Relaxed structures from a DFT study of a neutral Si atom on Ge's site in H-covered Ge(111)

They can include metastable forms and reference structures, such as a clean host or a free molecule. Learned potentials proposed many of the starting structures, and made any amorphous part.

A slab (Ge107H18Si), relaxed in r2SCAN+rVV10 with the first 27 atoms held:
126
Lattice="12.0007 0 0 -6.0004 10.3929 0 0 0 32.5" pbc="T T F"
H 0 2.309 6
H 4 2.309 6
H 8.001 2.309 6
H -2 5.774 6
H 2 5.774 6
H 6 5.774 6
H -4 9.238 6
H 0 9.238 6
H 4 9.238 6
Ge 0 2.309 7.54
Ge 4 2.309 7.54
Ge 8.001 2.309 7.54
Ge -2 5.774 7.54
Ge 2 5.774 7.54
Ge 6 5.774 7.54
Ge -4 9.238 7.54
Ge 0 9.238 7.54
Ge 4 9.238 7.54
Ge 2 1.155 8.357
Ge 6 1.155 8.357
Ge 10.001 1.155 8.357
Ge 0 4.619 8.357
Ge 4 4.619 8.357
Ge 8.001 4.619 8.357
Ge -2 8.083 8.357
Ge 2 8.083 8.357
Ge 6 8.083 8.357
Ge 2.003 1.153 10.795
Ge 6.003 1.153 10.795
Ge 10.004 1.153 10.795
Ge 0.003 4.617 10.795
Ge 4.003 4.617 10.795
Ge 8.003 4.617 10.795
Ge -1.997 8.082 10.795
Ge 2.003 8.082 10.795
Ge 6.003 8.082 10.795
Ge -1.996 3.462 11.612
Ge 2.005 3.462 11.612
Ge 6.005 3.462 11.612
Ge -3.996 6.926 11.612
Ge 0.004 6.926 11.611
Ge 4.005 6.926 11.612
Ge -5.996 10.39 11.612
Ge -1.996 10.39 11.611
Ge 2.005 10.39 11.612
Ge -1.993 3.46 14.06
Ge 2.007 3.46 14.06
Ge 6.007 3.46 14.06
Ge -3.993 6.925 14.06
Ge 0.007 6.925 14.059
Ge 4.007 6.925 14.059
Ge -5.993 10.388 14.059
Ge -1.993 10.389 14.059
Ge 2.007 10.389 14.06
Ge 0.009 2.304 14.877
Ge 4.009 2.304 14.877
Ge 8.009 2.305 14.877
Ge -1.992 5.769 14.877
Ge 2.009 5.769 14.876
Ge 6.009 5.769 14.876
Ge -3.991 9.233 14.879
Ge 0.008 9.233 14.876
Ge 4.009 9.233 14.877
Ge 0.012 2.302 17.325
Ge 4.012 2.303 17.325
Ge 8.012 2.303 17.326
Ge -1.989 5.767 17.325
Ge 2.012 5.767 17.325
Ge 6.012 5.768 17.325
Ge -3.989 9.232 17.329
Ge 0.011 9.232 17.325
Ge 4.012 9.232 17.325
Ge 2.013 1.148 18.146
Ge 6.013 1.147 18.143
Ge 10.014 1.147 18.143
Ge 0.013 4.611 18.141
Ge 4.014 4.611 18.141
Ge 8.013 4.612 18.143
Ge -1.986 8.075 18.146
Ge 2.013 8.076 18.141
Ge 6.013 8.075 18.146
Ge 2.016 1.147 20.594
Ge 6.016 1.146 20.59
Ge 10.016 1.146 20.59
Ge 0.016 4.61 20.587
Ge 4.016 4.61 20.587
Ge 8.016 4.61 20.59
Ge -1.983 8.074 20.594
Ge 2.016 8.075 20.587
Ge 6.015 8.074 20.594
Ge -1.983 3.455 21.408
Ge 2.017 3.457 21.409
Ge 6.017 3.455 21.408
Ge -3.983 6.918 21.41
Ge 0.02 6.917 21.409
Ge 4.015 6.917 21.409
Ge -5.984 10.383 21.41
Ge -1.982 10.383 21.41
Ge 2.017 10.383 21.408
Ge -1.981 3.453 23.849
Ge 6.02 3.454 23.849
Ge 2.019 10.383 23.849
Ge 2.019 3.484 23.852
Ge -3.981 6.917 23.852
Ge 0.046 6.902 23.851
Ge 3.993 6.903 23.851
Ge -5.982 10.382 23.851
Ge -1.98 10.382 23.852
Ge 0.024 2.305 24.631
Ge 4.017 2.304 24.631
Ge 8.021 2.298 24.633
Ge -1.971 5.762 24.63
Si 2.021 5.762 24.608
Ge 6.013 5.763 24.631
Ge -3.98 9.227 24.634
Ge 0.024 9.22 24.631
Ge 4.016 9.22 24.631
H 2.023 5.761 26.103
H 0.025 2.303 26.174
H 4.02 2.303 26.173
H 8.024 2.297 26.175
H -1.969 5.76 26.173
H 6.015 5.761 26.174
H -3.978 9.226 26.177
H 0.027 9.218 26.174
H 4.019 9.218 26.173

A slab (Ge107H18Si), relaxed in r2SCAN+rVV10 with the first 27 atoms held:
126
Lattice="12.0007 0 0 -6.0004 10.3929 0 0 0 32.5" pbc="T T F"
H 0 2.309 6
H 4 2.309 6
H 8.001 2.309 6
H -2 5.774 6
H 2 5.774 6
H 6 5.774 6
H -4 9.238 6
H 0 9.238 6
H 4 9.238 6
Ge 0 2.309 7.54
Ge 4 2.309 7.54
Ge 8.001 2.309 7.54
Ge -2 5.774 7.54
Ge 2 5.774 7.54
Ge 6 5.774 7.54
Ge -4 9.238 7.54
Ge 0 9.238 7.54
Ge 4 9.238 7.54
Ge 2 1.155 8.357
Ge 6 1.155 8.357
Ge 10.001 1.155 8.357
Ge 0 4.619 8.357
Ge 4 4.619 8.357
Ge 8.001 4.619 8.357
Ge -2 8.083 8.357
Ge 2 8.083 8.357
Ge 6 8.083 8.357
Ge 2.003 1.153 10.795
Ge 6.003 1.153 10.795
Ge 10.004 1.153 10.795
Ge 0.003 4.617 10.795
Ge 4.003 4.617 10.795
Ge 8.003 4.618 10.795
Ge -1.997 8.082 10.795
Ge 2.003 8.082 10.795
Ge 6.003 8.081 10.795
Ge -1.996 3.462 11.612
Ge 2.005 3.462 11.612
Ge 6.005 3.462 11.612
Ge -3.996 6.926 11.613
Ge 0.005 6.926 11.611
Ge 4.005 6.926 11.612
Ge -5.996 10.39 11.611
Ge -1.996 10.39 11.611
Ge 2.005 10.39 11.612
Ge -1.993 3.46 14.059
Ge 2.007 3.46 14.06
Ge 6.007 3.46 14.059
Ge -3.993 6.925 14.062
Ge 0.007 6.925 14.059
Ge 4.007 6.925 14.059
Ge -5.993 10.389 14.059
Ge -1.993 10.389 14.059
Ge 2.007 10.389 14.059
Ge 0.009 2.304 14.877
Ge 4.009 2.304 14.876
Ge 8.009 2.305 14.876
Ge -1.99 5.768 14.878
Ge 2.009 5.769 14.877
Ge 6.008 5.768 14.878
Ge -3.991 9.234 14.878
Ge 0.009 9.233 14.876
Ge 4.009 9.233 14.876
Ge 0.011 2.303 17.325
Ge 4.012 2.303 17.325
Ge 8.012 2.303 17.325
Ge -1.987 5.766 17.327
Ge 2.011 5.767 17.326
Ge 6.011 5.767 17.327
Ge -3.989 9.233 17.327
Ge 0.012 9.232 17.325
Ge 4.011 9.232 17.325
Ge 2.013 1.15 18.145
Ge 6.013 1.147 18.143
Ge 10.013 1.147 18.142
Ge 0.015 4.61 18.145
Ge 4.011 4.61 18.145
Ge 8.013 4.611 18.142
Ge -1.987 8.076 18.141
Ge 2.013 8.076 18.142
Ge 6.013 8.076 18.142
Ge 2.016 1.148 20.594
Ge 6.016 1.146 20.59
Ge 10.016 1.146 20.59
Ge 0.018 4.609 20.593
Ge 4.014 4.609 20.593
Ge 8.016 4.611 20.588
Ge -1.985 8.074 20.588
Ge 2.016 8.074 20.59
Ge 6.016 8.074 20.588
Ge -1.984 3.455 21.407
Ge 2.017 3.455 21.426
Ge 6.019 3.455 21.407
Ge -3.983 6.919 21.407
Ge 0.016 6.919 21.407
Ge 4.018 6.919 21.407
Ge -5.983 10.382 21.407
Ge -1.983 10.382 21.407
Ge 2.017 10.383 21.408
Ge -1.975 3.453 23.848
Si 2.019 3.454 23.822
Ge 6.014 3.453 23.848
Ge -3.981 6.918 23.848
Ge 0.023 6.914 23.848
Ge 4.017 6.913 23.848
Ge -5.978 10.387 23.847
Ge -1.983 10.387 23.848
Ge 2.02 10.382 23.85
Ge 0.056 2.318 24.607
Ge 3.985 2.319 24.606
Ge 8.021 2.298 24.633
Ge 2.021 5.722 24.607
Ge -1.979 5.762 24.629
Ge 6.021 5.762 24.63
Ge -3.979 9.227 24.63
Ge 0.021 9.227 24.633
Ge 4.021 9.227 24.633
H 0.068 2.323 26.149
H 3.977 2.324 26.149
H 2.023 5.709 26.149
H 8.024 2.297 26.176
H -1.976 5.761 26.172
H 6.023 5.762 26.173
H -3.977 9.226 26.172
H 0.023 9.225 26.176
H 4.024 9.225 26.175

A slab (Ge107H18Si), relaxed in r2SCAN+rVV10 with the first 27 atoms held:
126
Lattice="12.0007 0 0 -6.0004 10.3929 0 0 0 32.5" pbc="T T F"
H 0 2.309 6
H 4 2.309 6
H 8.001 2.309 6
H -2 5.774 6
H 2 5.774 6
H 6 5.774 6
H -4 9.238 6
H 0 9.238 6
H 4 9.238 6
Ge 0 2.309 7.54
Ge 4 2.309 7.54
Ge 8.001 2.309 7.54
Ge -2 5.774 7.54
Ge 2 5.774 7.54
Ge 6 5.774 7.54
Ge -4 9.238 7.54
Ge 0 9.238 7.54
Ge 4 9.238 7.54
Ge 2 1.155 8.357
Ge 6 1.155 8.357
Ge 10.001 1.155 8.357
Ge 0 4.619 8.357
Ge 4 4.619 8.357
Ge 8.001 4.619 8.357
Ge -2 8.083 8.357
Ge 2 8.083 8.357
Ge 6 8.083 8.357
Ge 2.003 1.153 10.794
Ge 6.003 1.154 10.795
Ge 10.004 1.153 10.795
Ge 0.003 4.617 10.794
Ge 4.003 4.618 10.794
Ge 8.003 4.618 10.795
Ge -1.998 8.081 10.795
Ge 2.003 8.082 10.795
Ge 6.004 8.081 10.795
Ge -1.996 3.462 11.611
Ge 2.005 3.462 11.611
Ge 6.005 3.462 11.612
Ge -3.996 6.926 11.615
Ge 0.004 6.926 11.611
Ge 4.005 6.926 11.612
Ge -5.996 10.39 11.611
Ge -1.996 10.39 11.611
Ge 2.005 10.391 11.611
Ge -1.993 3.46 14.059
Ge 2.007 3.46 14.059
Ge 6.007 3.46 14.059
Ge -3.993 6.925 14.065
Ge 0.007 6.925 14.059
Ge 4.007 6.925 14.059
Ge -5.993 10.389 14.059
Ge -1.993 10.389 14.059
Ge 2.007 10.389 14.059
Ge 0.008 2.304 14.875
Ge 4.009 2.304 14.875
Ge 8.009 2.305 14.876
Ge -1.99 5.768 14.879
Ge 2.009 5.769 14.875
Ge 6.007 5.768 14.879
Ge -3.991 9.235 14.879
Ge 0.009 9.233 14.876
Ge 4.009 9.233 14.876
Ge 0.012 2.303 17.323
Ge 4.011 2.303 17.324
Ge 8.012 2.302 17.325
Ge -1.986 5.766 17.329
Ge 2.011 5.767 17.324
Ge 6.01 5.766 17.329
Ge -3.989 9.234 17.329
Ge 0.011 9.232 17.324
Ge 4.011 9.232 17.325
Ge 6.013 1.148 18.142
Ge 10.014 1.147 18.142
Ge 2.013 1.151 18.146
Ge 0.016 4.609 18.146
Ge 4.01 4.61 18.146
Ge 8.013 4.611 18.141
Ge -1.987 8.076 18.141
Ge 2.013 8.076 18.142
Ge 6.013 8.076 18.142
Ge 6.016 1.146 20.59
Ge 10.016 1.146 20.589
Ge 2.015 1.177 20.597
Ge 0.044 4.594 20.597
Ge 3.989 4.595 20.597
Ge 8.016 4.611 20.588
Ge -1.985 8.074 20.588
Ge 2.015 8.075 20.589
Ge 6.016 8.074 20.588
Ge -1.977 3.455 21.405
Si 2.018 3.454 21.387
Ge 6.012 3.456 21.406
Ge -3.983 6.919 21.407
Ge 0.019 6.914 21.405
Ge 4.014 6.914 21.406
Ge -5.981 10.388 21.406
Ge -1.986 10.387 21.406
Ge 2.017 10.383 21.407
Ge -1.981 3.453 23.846
Ge 2.019 3.454 23.779
Ge 6.02 3.454 23.847
Ge -3.981 6.918 23.849
Ge 0.019 6.918 23.846
Ge 4.019 6.918 23.847
Ge -5.981 10.382 23.847
Ge -1.981 10.382 23.846
Ge 2.019 10.383 23.849
Ge 0.032 2.305 24.608
Ge 4.009 2.305 24.607
Ge 8.021 2.298 24.632
Ge 2.02 5.749 24.608
Ge -1.979 5.762 24.63
Ge 6.02 5.762 24.631
Ge -3.98 9.227 24.631
Ge 0.02 9.227 24.632
Ge 4.02 9.227 24.631
H 0.072 2.326 26.15
H 3.974 2.326 26.149
H 2.021 5.703 26.15
H 8.024 2.299 26.174
H -1.975 5.76 26.173
H 6.022 5.761 26.174
H -3.977 9.227 26.173
H 0.021 9.224 26.174
H 4.024 9.224 26.174

A slab (Ge107H18Si), relaxed in r2SCAN+rVV10 with the first 27 atoms held:
126
Lattice="12.0007 0 0 -6.0004 10.3929 0 0 0 32.5" pbc="T T F"
H 0 2.309 6
H 4 2.309 6
H 8.001 2.309 6
H -2 5.774 6
H 2 5.774 6
H 6 5.774 6
H -4 9.238 6
H 0 9.238 6
H 4 9.238 6
Ge 0 2.309 7.54
Ge 4 2.309 7.54
Ge 8.001 2.309 7.54
Ge -2 5.774 7.54
Ge 2 5.774 7.54
Ge 6 5.774 7.54
Ge -4 9.238 7.54
Ge 0 9.238 7.54
Ge 4 9.238 7.54
Ge 2 1.155 8.357
Ge 6 1.155 8.357
Ge 10.001 1.155 8.357
Ge 0 4.619 8.357
Ge 4 4.619 8.357
Ge 8.001 4.619 8.357
Ge -2 8.083 8.357
Ge 2 8.083 8.357
Ge 6 8.083 8.357
Ge 2.003 1.153 10.794
Ge 6.003 1.153 10.794
Ge 10.004 1.153 10.795
Ge 0.003 4.617 10.794
Ge 4.003 4.618 10.794
Ge 8.003 4.617 10.795
Ge -1.997 8.082 10.795
Ge 2.003 8.082 10.795
Ge 6.003 8.082 10.797
Ge -1.995 3.462 11.611
Ge 2.005 3.462 11.611
Ge 6.005 3.462 11.611
Ge -3.995 6.925 11.613
Ge 0.004 6.926 11.611
Ge 4.004 6.925 11.613
Ge -5.996 10.392 11.613
Ge -1.996 10.39 11.61
Ge 2.004 10.391 11.611
Ge -1.993 3.46 14.059
Ge 2.007 3.46 14.059
Ge 6.007 3.46 14.058
Ge -3.991 6.923 14.062
Ge 0.007 6.924 14.059
Ge 4.005 6.923 14.062
Ge -5.993 10.391 14.061
Ge -1.993 10.389 14.058
Ge 2.007 10.389 14.058
Ge 0.009 2.308 14.881
Ge 4.009 2.304 14.875
Ge 8.009 2.305 14.875
Ge -1.988 5.767 14.881
Ge 2.005 5.767 14.881
Ge 6.009 5.769 14.875
Ge -3.991 9.233 14.874
Ge 0.009 9.233 14.875
Ge 4.009 9.233 14.875
Ge 0.011 2.309 17.331
Ge 4.011 2.303 17.323
Ge 8.012 2.303 17.323
Ge -1.984 5.764 17.331
Ge 2.007 5.765 17.331
Ge 6.012 5.768 17.322
Ge -3.989 9.232 17.322
Ge 0.011 9.231 17.323
Ge 4.012 9.231 17.322
Ge 2.012 1.147 18.139
Ge 6.013 1.147 18.139
Ge 10.014 1.146 18.139
Ge 4.014 4.613 18.139
Ge 8.013 4.612 18.139
Ge -1.988 8.076 18.139
Ge 2.014 8.076 18.139
Ge 6.014 8.076 18.139
Ge 0.013 4.611 18.178
Ge 6.016 1.146 20.586
Ge 2.013 1.151 20.586
Ge 10.02 1.15 20.585
Si 0.015 4.611 20.583
Ge 4.01 4.611 20.585
Ge 8.021 4.61 20.586
Ge -1.982 8.07 20.585
Ge 2.013 8.07 20.585
Ge 6.016 8.074 20.586
Ge -1.952 3.472 21.386
Ge 1.986 3.473 21.386
Ge 6.017 3.455 21.403
Ge -3.983 6.919 21.404
Ge 0.017 6.884 21.386
Ge 4.018 6.919 21.403
Ge -5.983 10.383 21.403
Ge -1.983 10.383 21.403
Ge 2.018 10.383 21.403
Ge -1.975 3.457 23.83
Ge 2.013 3.457 23.83
Ge 6.019 3.455 23.843
Ge -3.981 6.918 23.845
Ge 0.019 6.912 23.83
Ge 4.019 6.918 23.845
Ge -5.981 10.383 23.845
Ge -1.982 10.382 23.843
Ge 2.02 10.382 23.844
Ge 0.02 2.3 24.625
Ge 4.015 2.301 24.615
Ge 8.026 2.301 24.616
Ge -1.978 5.761 24.624
Ge 2.019 5.762 24.625
Ge 6.021 5.763 24.628
Ge -3.98 9.227 24.628
Ge 0.02 9.221 24.616
Ge 4.021 9.226 24.628
H 0.022 2.302 26.167
H 4.003 2.308 26.157
H 8.043 2.309 26.158
H -1.971 5.758 26.166
H 2.017 5.758 26.167
H 6.023 5.761 26.171
H -3.976 9.226 26.171
H 0.022 9.203 26.158
H 4.023 9.225 26.17

A slab (Ge107H18Si), relaxed in r2SCAN+rVV10 with the first 27 atoms held:
126
Lattice="12.0007 0 0 -6.0004 10.3929 0 0 0 32.5" pbc="T T F"
H 0 2.309 6
H 4 2.309 6
H 8.001 2.309 6
H -2 5.774 6
H 2 5.774 6
H 6 5.774 6
H -4 9.238 6
H 0 9.238 6
H 4 9.238 6
Ge 0 2.309 7.54
Ge 4 2.309 7.54
Ge 8.001 2.309 7.54
Ge -2 5.774 7.54
Ge 2 5.774 7.54
Ge 6 5.774 7.54
Ge -4 9.238 7.54
Ge 0 9.238 7.54
Ge 4 9.238 7.54
Ge 2 1.155 8.357
Ge 6 1.155 8.357
Ge 10.001 1.155 8.357
Ge 0 4.619 8.357
Ge 4 4.619 8.357
Ge 8.001 4.619 8.357
Ge -2 8.083 8.357
Ge 2 8.083 8.357
Ge 6 8.083 8.357
Ge 2.003 1.158 10.797
Ge 6.003 1.154 10.793
Ge 10.004 1.153 10.793
Ge 0.007 4.615 10.797
Ge 3.999 4.615 10.797
Ge 8.003 4.618 10.793
Ge -1.997 8.082 10.793
Ge 2.003 8.082 10.794
Ge 6.003 8.081 10.793
Ge -1.995 3.463 11.608
Ge 2.005 3.462 11.643
Ge 6.005 3.463 11.608
Ge -3.996 6.926 11.609
Ge 0.004 6.925 11.608
Ge 4.005 6.926 11.608
Ge -5.995 10.39 11.608
Ge -1.997 10.39 11.608
Ge 2.004 10.391 11.609
Ge 0.01 0.001 14.054
Ge 4.004 0.001 14.054
Ge -1.987 3.46 14.054
Si 2.006 3.461 14.051
Ge 6.001 3.461 14.055
Ge -3.993 6.925 14.055
Ge 0.01 6.92 14.054
Ge 4.005 6.919 14.054
Ge 2.007 10.389 14.055
Ge 0.039 2.322 14.855
Ge 3.977 2.323 14.855
Ge 8.009 2.305 14.871
Ge 2.009 5.734 14.856
Ge -1.991 5.769 14.871
Ge 6.009 5.769 14.871
Ge -3.991 9.233 14.871
Ge 0.008 9.233 14.87
Ge 4.009 9.233 14.871
Ge 0.017 2.306 17.309
Ge 4.005 2.307 17.308
Ge 8.012 2.304 17.318
Ge -1.988 5.767 17.319
Ge 2.011 5.761 17.309
Ge 6.011 5.767 17.319
Ge -3.989 9.232 17.319
Ge 0.01 9.232 17.317
Ge 4.012 9.231 17.318
Ge 2.013 1.148 18.135
Ge 6.009 1.15 18.127
Ge 10.017 1.149 18.127
Ge 0.014 4.611 18.135
Ge 4.012 4.611 18.135
Ge 8.013 4.612 18.136
Ge -1.988 8.076 18.135
Ge 2.013 8.072 18.127
Ge 6.014 8.076 18.136
Ge 2.016 1.146 20.582
Ge 6.013 1.148 20.575
Ge 10.019 1.148 20.575
Ge 0.016 4.61 20.582
Ge 4.015 4.61 20.582
Ge 8.016 4.611 20.583
Ge -1.985 8.074 20.582
Ge 2.016 8.071 20.575
Ge 6.016 8.074 20.583
Ge -1.983 3.454 21.399
Ge 2.017 3.455 21.401
Ge 6.017 3.455 21.399
Ge -3.983 6.919 21.401
Ge 0.017 6.919 21.399
Ge 4.017 6.919 21.399
Ge -5.983 10.383 21.399
Ge -1.983 10.384 21.399
Ge 2.017 10.383 21.387
Ge -1.981 3.453 23.84
Ge 2.019 3.454 23.843
Ge 6.019 3.453 23.841
Ge -3.981 6.918 23.842
Ge 0.019 6.918 23.84
Ge 4.019 6.918 23.84
Ge -5.982 10.383 23.84
Ge -1.981 10.382 23.84
Ge 2.019 10.382 23.83
Ge 0.02 2.298 24.625
Ge 4.021 2.298 24.624
Ge 8.021 2.296 24.62
Ge -1.979 5.762 24.623
Ge 2.02 5.763 24.625
Ge 6.02 5.762 24.624
Ge -3.98 9.227 24.624
Ge 0.022 9.228 24.62
Ge 4.019 9.228 24.62
H 0.021 2.296 26.167
H 4.025 2.296 26.167
H 8.024 2.289 26.163
H -1.975 5.76 26.166
H 2.023 5.763 26.167
H 6.021 5.761 26.166
H -3.978 9.228 26.166
H 0.03 9.229 26.163
H 4.016 9.229 26.162
